Relaxed structures from a DFT study of the reaction Si-H* + SiPh(OMe)3 → Si-SiPh(OMe)2* + MeOH (ligand exchange on a hydrogen-ended surface) on Si(100)-(2×1), with one H on each dimer atom

They can include metastable forms and reference structures, such as a clean host or a free molecule. Learned potentials proposed many of the starting structures, and made any amorphous part.

A slab (C8H34O2Si57), relaxed in r2SCAN+rVV10 with the first 32 atoms held:
101
Lattice="10.8715 0 0 0 10.8715 0 0 0 32.5" pbc="T T F"
H 0.806 0.806 6.006
H 6.239 0.804 6
H 1.912 1.912 6.006
H 7.35 1.914 6
H 3.524 3.524 6.006
H 8.957 3.522 6
H 4.63 4.63 6.006
H 10.068 4.632 6
H 0.804 6.239 6
H 6.242 6.242 6.006
H 7.348 7.348 6.006
H 1.914 7.35 6
H 3.522 8.957 6
H 8.959 8.959 6.006
H 4.632 10.068 6
H 10.066 10.066 6.006
Si 0 0 6.928
Si 5.436 0 6.928
Si 2.718 2.718 6.928
Si 8.154 2.718 6.928
Si 0 5.436 6.928
Si 5.436 5.436 6.928
Si 2.718 8.154 6.928
Si 8.154 8.154 6.928
Si 4.077 1.359 8.287
Si 9.513 1.359 8.287
Si 1.359 4.077 8.287
Si 6.795 4.077 8.287
Si 4.077 6.795 8.287
Si 9.513 6.795 8.287
Si 1.359 9.513 8.287
Si 6.795 9.513 8.287
Si 8.131 0.024 9.645
Si 5.461 2.694 9.643
Si 10.847 2.743 9.644
Si 8.177 5.412 9.643
Si 2.694 5.459 9.644
Si 0.021 8.132 9.644
Si 5.413 8.177 9.644
Si 2.743 10.849 9.642
Si 1.36 1.359 10.914
Si 4.077 4.074 10.915
Si 6.796 6.793 10.916
Si 9.51 9.512 10.921
Si 6.796 1.361 11.087
Si 9.511 4.079 11.086
Si 1.354 6.795 11.083
Si 4.079 9.515 11.084
Si 0.003 0.002 12.229
Si 2.719 2.716 12.232
Si 5.436 5.432 12.229
Si 8.148 8.154 12.235
Si 5.44 0.001 12.487
Si 8.154 2.721 12.491
Si 10.865 5.44 12.489
Si 2.714 8.156 12.478
Si 9.596 1.282 13.723
Si 4.003 1.433 13.725
Si 1.434 4.001 13.72
Si 6.714 4.157 13.733
Si 4.15 6.72 13.71
Si 9.43 6.879 13.733
Si 6.878 9.444 13.728
Si 1.279 9.587 13.723
Si 2.216 0.501 14.939
Si 0.52 2.206 14.94
Si 4.915 3.229 14.941
Si 3.22 4.937 14.935
Si 7.633 5.956 14.949
Si 5.927 7.659 14.933
Si 10.358 8.674 14.949
Si 8.654 10.385 14.962
H 8.254 2.693 16.135
H 2.587 0.126 16.337
H 0.17 2.579 16.342
H 5.265 2.857 16.344
H 2.843 5.317 16.33
H 8.001 5.583 16.349
H 5.507 8.021 16.319
H 10.75 8.286 16.337
O 6.369 10.854 17.084
Si 8.008 0 17.17
C 8.275 2.692 17.232
H 7.295 3.017 17.593
H 9.032 3.403 17.562
O 8.605 1.414 17.751
H 7.086 8.174 17.904
H 4.598 10.461 18.031
C 5.524 0.134 18.222
C 8.67 9.574 18.32
H 5.287 1.19 18.377
C 8.03 8.333 18.417
H 10.401 10.701 18.925
C 9.889 9.747 18.989
H 5.992 10.607 19.127
H 8.072 6.345 19.225
C 8.584 7.297 19.159
C 10.446 8.712 19.728
C 9.797 7.485 19.811
H 0.521 8.859 20.236
H 10.235 6.676 20.383
